Relaxed structures: P63/mmc Ru(10-11) on P42/nmc ZrO2(001)

3 cells of Ru(10-11) on 3 of ZrO2(001), with [2-1-1-3] along [110]; the film is strained by +2.0% and −3.5% in the plane and +0.8% along its normal. The learned potential PET-MAD placed the film on the substrate, for up to three pairs of terminations. DFT then relaxed up to 6 Å on each side of the interface, with the rest of the substrate held and the rest of the film rigid, and the same atoms of each slab alone.

The interface (O42Ru36Zr21), relaxed in r2SCAN+rVV10:
99
Lattice="3.5958 3.5958 0 -7.1917 3.5958 0 0 0 43.2" pbc="T T F"
O -5.412 3.603 6.738
O -1.817 3.603 6.738
O 1.779 3.604 6.738
Zr -1.815 1.804 7.685
Zr 1.781 1.804 7.685
Zr -1.815 5.4 7.685
O -3.612 1.808 8.623
O -0.016 1.808 8.623
O -3.612 5.404 8.623
O -5.41 3.605 9.355
O -1.814 3.605 9.355
O 1.781 3.605 9.355
Zr -3.615 3.597 10.325
Zr -0.019 3.597 10.325
Zr 3.577 3.597 10.325
O -0.006 1.799 11.33
O -3.602 5.395 11.33
O -0.006 5.395 11.33
O -5.395 3.596 11.935
O -1.799 3.596 11.935
O 1.796 3.596 11.935
Zr -1.798 1.798 12.944
Zr 1.798 1.798 12.944
Zr -1.798 5.394 12.944
O -3.596 1.798 13.986
O 0 1.798 13.986
O -3.596 5.394 13.986
O -5.394 3.596 14.504
O -1.798 3.596 14.504
O 1.798 3.596 14.504
Zr 0 0 15.545
Zr -3.596 3.596 15.545
Zr 0 3.596 15.545
O -3.596 1.798 16.586
O 0 1.798 16.586
O -3.596 5.394 16.586
O -5.394 3.596 17.105
O -1.798 3.596 17.105
O 1.798 3.596 17.105
Zr -1.798 1.798 18.146
Zr 1.798 1.798 18.146
Zr -1.798 5.394 18.146
O -0.005 5.377 19.14
O 0.004 1.821 19.184
O -3.598 5.388 19.181
O -1.822 3.562 19.742
O 1.805 3.622 19.718
O -5.42 3.612 19.754
Zr 0.01 3.618 20.707
Zr -0.013 0.02 20.79
Zr -3.608 3.59 20.758
O -0.359 5.369 21.634
O -0.055 1.868 21.801
O -3.734 5.391 21.772
O 1.784 3.666 22.345
O -2.102 3.522 22.462
O -5.607 3.594 22.481
Zr 1.739 1.846 23.315
Zr -1.754 1.801 23.426
Zr -1.872 5.364 23.372
O -0.035 4.969 24.033
O 0.003 2.007 24.431
O -3.685 5.141 24.391
Ru 1.293 2.763 25.98
Ru -4.652 3.957 25.957
Ru 0.062 5.123 26.027
Ru -3.321 6.172 26.227
Ru -0.955 1.377 26.277
Ru -2.13 3.76 26.348
Ru 0.974 0.997 27.957
Ru -0.24 3.417 27.999
Ru -1.44 5.832 27.967
Ru -2.476 2.084 28.319
Ru 2.321 3.305 28.299
Ru -3.667 4.52 28.309
Ru -0.596 1.638 30.06
Ru -1.805 4.035 30.058
Ru -3.007 6.436 30.052
Ru -4.052 2.736 30.388
Ru 0.746 3.924 30.391
Ru -5.248 5.125 30.388
Ru -2.179 2.285 32.102
Ru 2.616 3.483 32.102
Ru -3.377 4.682 32.102
Ru 0.37 2.184 32.434
Ru -5.623 3.383 32.434
Ru -0.828 4.582 32.434
Ru -3.751 2.938 34.198
Ru 1.044 4.137 34.198
Ru -4.949 5.336 34.198
Ru -0.006 0.426 34.493
Ru -1.204 2.823 34.493
Ru -2.403 5.221 34.493
Ru 0.706 2.43 36.196
Ru -5.287 3.629 36.196
Ru -0.493 4.828 36.196
Ru -1.543 1.092 36.468
Ru -2.742 3.489 36.468
Ru -3.941 5.886 36.468

The strained slab of P63/mmc Ru(10-11) alone (Ru36), relaxed in r2SCAN+rVV10:
36
Lattice="3.5958 3.5958 0 -7.1917 3.5958 0 0 0 24" pbc="T T F"
Ru 1.346 2.785 6.774
Ru -4.647 3.984 6.774
Ru 0.148 5.182 6.774
Ru -0.905 1.427 7.062
Ru -2.104 3.824 7.062
Ru -3.303 6.221 7.062
Ru 0.988 1.049 8.744
Ru -0.21 3.447 8.744
Ru -1.409 5.844 8.744
Ru -2.46 2.12 9.044
Ru 2.334 3.319 9.044
Ru -3.659 4.518 9.044
Ru -0.589 1.671 10.809
Ru -1.788 4.068 10.809
Ru -2.986 6.465 10.809
Ru -4.029 2.764 11.147
Ru 0.766 3.962 11.147
Ru -5.227 5.161 11.147
Ru -2.163 2.319 12.856
Ru 2.632 3.517 12.856
Ru -3.361 4.716 12.856
Ru 0.386 2.218 13.187
Ru -5.607 3.417 13.187
Ru -0.813 4.615 13.187
Ru -3.735 2.972 14.952
Ru 1.06 4.171 14.952
Ru -4.933 5.369 14.952
Ru 0.01 0.46 15.247
Ru -1.188 2.857 15.247
Ru -2.387 5.254 15.247
Ru 0.722 2.464 16.949
Ru -5.271 3.663 16.949
Ru -0.477 4.861 16.949
Ru -1.528 1.126 17.221
Ru -2.726 3.523 17.221
Ru -3.925 5.92 17.221
